Relaxed surfaces of Mo2Ti6N9 (Immm)

Miller indices refer to the conventional cell with roughly a = 9.0 Å, b = 9.0 Å, c = 4.2 Å. A slab's termination, or an adsorbate's site, needn't be the most stable one. Unless it was free, the lattice is the bulk crystal's, which may come from another functional.

A (110) slab (4 Mo, 18 N and 12 Ti atoms, net moment 1 μB), relaxed in r2SCAN:
34
Lattice="4.1931 0 0 2.0965 6.3559 0 0 0 25.4233" pbc="T T F"
N 4.193 0.009 7.255
N 2.097 2.14 7.37
N 4.193 4.238 7.418
Ti 2.097 0.043 7.592
Ti 2.097 4.293 7.569
Mo 4.193 2.014 7.651
N 2.097 0.011 9.517
Ti 2.097 2.012 9.545
N 2.097 4.201 9.462
N 4.193 2.174 9.589
Ti 4.193 4.382 9.562
Mo 2.097 4.371 11.513
Ti 4.193 6.333 11.514
Ti 4.193 2.037 11.603
N 4.193 0.055 11.72
N 2.097 2.119 11.676
N 4.193 4.215 11.677
N 4.193 2.131 13.746
N 2.097 4.227 13.747
N 4.193 6.291 13.703
Ti 4.193 4.309 13.821
Ti 4.193 0.013 13.909
Mo 2.097 1.975 13.91
N 4.193 4.172 15.835
Ti 4.193 1.964 15.861
Ti 2.097 4.333 15.878
N 2.097 6.335 15.906
N 2.097 2.145 15.961
Mo 4.193 4.332 17.772
Ti 2.097 6.303 17.831
Ti 2.097 2.053 17.854
N 4.193 2.108 18.005
N 2.097 4.206 18.053
N 4.193 6.337 18.168

A (001) slab (10 Mo, 45 N and 30 Ti atoms, net moment 1.1 μB), relaxed in r2SCAN:
85
Lattice="8.9815 0 0 0 8.9957 0 0 0 23.0861" pbc="T T F"
N 4.491 1.485 7.148
N 4.491 4.498 7.145
N 4.491 7.51 7.148
N 1.578 1.56 7.319
N 7.404 1.56 7.319
N 1.578 7.435 7.319
N 7.404 7.435 7.319
Ti 2.983 0 7.426
Ti 5.999 0 7.426
N 1.504 4.498 7.378
N 7.478 4.498 7.378
Mo 0 2.751 7.519
Ti 3.092 3.028 7.469
Ti 5.89 3.028 7.469
Ti 3.092 5.968 7.469
Ti 5.89 5.968 7.469
Mo 0 6.245 7.519
Mo 4.491 1.691 9.333
Mo 4.491 7.305 9.333
N 3.005 0 9.404
N 5.977 0 9.404
Ti 1.376 1.412 9.408
Ti 7.605 1.412 9.408
Ti 1.593 4.498 9.403
Ti 7.389 4.498 9.403
Ti 1.376 7.583 9.408
Ti 7.605 7.583 9.408
N 0 0 9.464
N 0 3.024 9.508
N 2.937 3.006 9.452
N 6.044 3.006 9.452
N 0 5.972 9.508
N 2.937 5.99 9.452
N 6.044 5.99 9.452
Ti 2.94 0 11.543
Ti 6.041 0 11.543
N 1.603 1.517 11.543
N 4.491 1.487 11.543
N 7.378 1.517 11.543
Mo 0 2.8 11.543
Ti 3.097 3.073 11.543
Ti 5.885 3.073 11.543
N 1.509 4.498 11.543
N 4.491 4.498 11.543
N 7.473 4.498 11.543
Ti 3.097 5.922 11.543
Ti 5.885 5.922 11.543
Mo 0 6.196 11.543
N 1.603 7.478 11.543
N 4.491 7.509 11.543
N 7.378 7.478 11.543
N 0 0 13.622
N 0 3.024 13.578
N 2.937 3.006 13.634
N 6.044 3.006 13.634
N 0 5.972 13.578
N 2.937 5.99 13.634
N 6.044 5.99 13.634
N 3.005 0 13.683
N 5.977 0 13.683
Ti 1.376 1.412 13.678
Ti 7.605 1.412 13.678
Ti 1.593 4.498 13.683
Ti 7.389 4.498 13.683
Ti 1.376 7.583 13.678
Ti 7.605 7.583 13.678
Mo 4.491 1.691 13.753
Mo 4.491 7.305 13.753
Mo 0 2.751 15.568
Ti 3.092 3.028 15.617
Ti 5.89 3.028 15.617
Ti 3.092 5.968 15.617
Ti 5.89 5.968 15.617
Mo 0 6.245 15.568
Ti 2.983 0 15.66
Ti 5.999 0 15.66
N 1.504 4.498 15.708
N 7.478 4.498 15.708
N 1.578 1.56 15.767
N 7.404 1.56 15.767
N 1.578 7.435 15.767
N 7.404 7.435 15.767
N 4.491 1.485 15.938
N 4.491 4.498 15.941
N 4.491 7.51 15.938

A (310) slab (8 Mo, 36 N and 24 Ti atoms, net moment 3.8 μB), relaxed in r2SCAN:
68
Lattice="4.1931 0 0 2.0965 14.2033 0 0 0 28.9627" pbc="T T F"
N 2.097 12.091 7.493
Mo 4.193 12.015 7.719
N 4.193 10.134 8.225
Ti 2.097 10.312 8.517
N 4.193 13.29 9.203
N 2.097 8.371 9.322
Ti 2.097 12.994 9.34
Ti 4.193 8.502 9.464
N 4.193 6.57 10.235
N 2.097 11.275 10.209
Mo 2.097 6.632 10.538
N 2.097 4.672 11.067
Ti 4.193 13.959 11.086
N 2.097 14.142 11.09
N 4.193 9.341 11.162
Ti 2.097 9.536 11.184
Ti 4.193 4.851 11.388
Ti 2.097 12.19 12.01
N 4.193 12.351 12.088
N 4.193 2.935 12.159
Ti 2.097 3.074 12.249
Ti 4.193 7.46 12.25
N 2.097 7.623 12.211
N 2.097 1.008 12.859
Mo 4.193 10.455 12.882
Mo 4.193 0.919 13.043
N 4.193 5.678 13.121
N 2.097 10.382 13.102
N 2.097 13.191 13.888
N 2.097 3.736 14.04
Ti 4.193 13.367 14.03
Ti 4.193 3.919 14.058
Ti 2.097 8.399 14.059
N 4.193 8.52 14.067
Ti 2.097 1.765 14.904
N 4.193 1.948 14.923
Ti 4.193 6.521 14.933
N 4.193 11.368 14.896
Ti 2.097 11.488 14.904
N 2.097 6.697 15.074
N 2.097 0.006 15.841
Mo 2.097 4.765 15.92
N 2.097 9.506 15.86
N 4.193 4.676 16.104
Mo 4.193 9.432 16.081
Ti 4.193 2.61 16.714
Ti 4.193 12.427 16.713
N 2.097 2.749 16.804
N 2.097 12.265 16.752
N 4.193 7.536 16.875
Ti 2.097 7.697 16.953
Ti 2.097 0.833 17.575
Ti 2.097 10.351 17.779
N 4.193 10.546 17.801
N 4.193 1.012 17.896
N 2.097 5.745 17.873
Ti 4.193 5.928 17.877
Mo 2.097 13.255 18.425
N 4.193 13.318 18.727
N 2.097 8.612 18.753
Ti 4.193 11.385 19.499
Ti 2.097 6.893 19.623
N 2.097 11.517 19.641
N 4.193 6.597 19.76
Ti 2.097 9.576 20.445
N 4.193 9.753 20.738
Mo 4.193 7.872 21.243
N 2.097 7.796 21.469

A (130) slab (8 Mo, 36 N and 24 Ti atoms, net moment 2.4 μB), relaxed in r2SCAN:
68
Lattice="4.1931 0 0 2.0965 14.2212 0 0 0 28.8963" pbc="T T F"
N 4.193 13.491 7.471
Ti 2.097 13.55 7.666
N 4.193 1.132 8.267
Ti 2.097 1.045 8.538
N 2.097 3.006 9.24
N 2.097 12.374 9.167
Ti 4.193 12.582 9.344
Mo 4.193 2.786 9.504
N 2.097 0.075 10.202
N 4.193 4.774 10.239
Ti 2.097 4.734 10.403
N 2.097 6.691 11.001
N 4.193 11.371 11.044
Ti 2.097 1.836 11.144
Mo 2.097 11.645 11.059
N 4.193 1.955 11.259
Ti 4.193 6.555 11.343
Ti 4.193 13.34 11.989
N 2.097 3.806 12.065
N 4.193 8.468 12.072
Ti 4.193 3.907 12.223
Mo 2.097 8.288 12.212
N 2.097 13.299 12.153
N 2.097 10.395 12.936
Ti 4.193 10.418 12.905
Ti 4.193 0.934 12.964
N 2.097 0.959 13.071
N 4.193 5.704 13.059
N 4.193 12.258 13.815
N 4.193 2.837 14.022
Mo 2.097 3.066 13.983
Ti 4.193 7.493 13.987
Ti 2.097 12.247 14.043
N 2.097 7.617 14.095
N 4.193 9.441 14.801
N 0 -0.001 14.874
Ti 4.193 4.81 14.854
Ti 2.097 9.565 14.909
Mo 4.193 13.991 14.914
N 2.097 4.799 15.081
N 2.097 1.877 15.826
N 2.097 11.354 15.837
Ti 4.193 1.903 15.932
Ti 2.097 6.639 15.992
N 4.193 6.663 15.96
N 4.193 3.759 16.743
Mo 4.193 8.77 16.684
Ti 2.097 13.151 16.673
N 2.097 8.589 16.824
N 4.193 13.252 16.832
Ti 2.097 3.717 16.908
N 4.193 0.881 17.637
Ti 2.097 10.503 17.553
Ti 2.097 1 17.752
Mo 4.193 5.412 17.837
N 2.097 5.686 17.852
N 4.193 10.366 17.895
Ti 4.193 12.323 18.493
N 2.097 2.761 18.694
N 2.097 12.283 18.657
Mo 4.193 0.051 19.392
Ti 2.097 4.476 19.552
N 4.193 4.683 19.729
N 4.193 14.052 19.656
Ti 2.097 1.791 20.358
N 4.193 1.705 20.629
Ti 4.193 3.507 21.23
N 2.097 3.566 21.426

A (100) slab (6 Mo, 27 N and 18 Ti atoms, net moment 3.7 μB), relaxed in r2SCAN:
51
Lattice="4.1931 0 0 0 8.9815 0 0 0 29.7365" pbc="T T F"
N 0 4.491 7.522
Mo 2.097 4.491 7.761
N 2.097 2.86 8.82
N 2.097 6.122 8.82
Ti 0 3.1 9.046
Ti 0 5.882 9.046
N 0 1.532 10.38
Ti 2.097 1.698 10.442
N 0 4.491 10.389
Ti 2.097 7.283 10.442
N 0 7.449 10.38
N 2.097 0 11.764
Mo 0 0 11.922
N 2.097 2.925 11.88
Ti 0 3.089 11.853
Ti 0 5.893 11.853
N 2.097 6.057 11.88
Mo 2.097 4.491 13.212
N 0 1.577 13.343
N 0 7.404 13.343
Ti 2.097 1.37 13.437
N 0 4.491 13.432
Ti 2.097 7.611 13.437
N 2.097 0 14.868
Ti 0 2.856 14.868
N 2.097 2.969 14.868
N 2.097 6.012 14.868
Ti 0 6.125 14.868
Ti 2.097 1.37 16.3
N 0 4.491 16.305
Ti 2.097 7.611 16.3
N 0 1.577 16.394
N 0 7.404 16.394
Mo 2.097 4.491 16.525
Mo 0 0 17.815
N 2.097 2.925 17.857
Ti 0 3.089 17.883
Ti 0 5.893 17.883
N 2.097 6.057 17.857
N 2.097 0 17.973
Ti 2.097 1.698 19.294
N 0 4.491 19.348
Ti 2.097 7.283 19.294
N 0 1.532 19.356
N 0 7.449 19.356
Ti 0 3.1 20.69
Ti 0 5.882 20.69
N 2.097 2.86 20.917
N 2.097 6.122 20.917
Mo 2.097 4.491 21.976
N 0 4.491 22.215
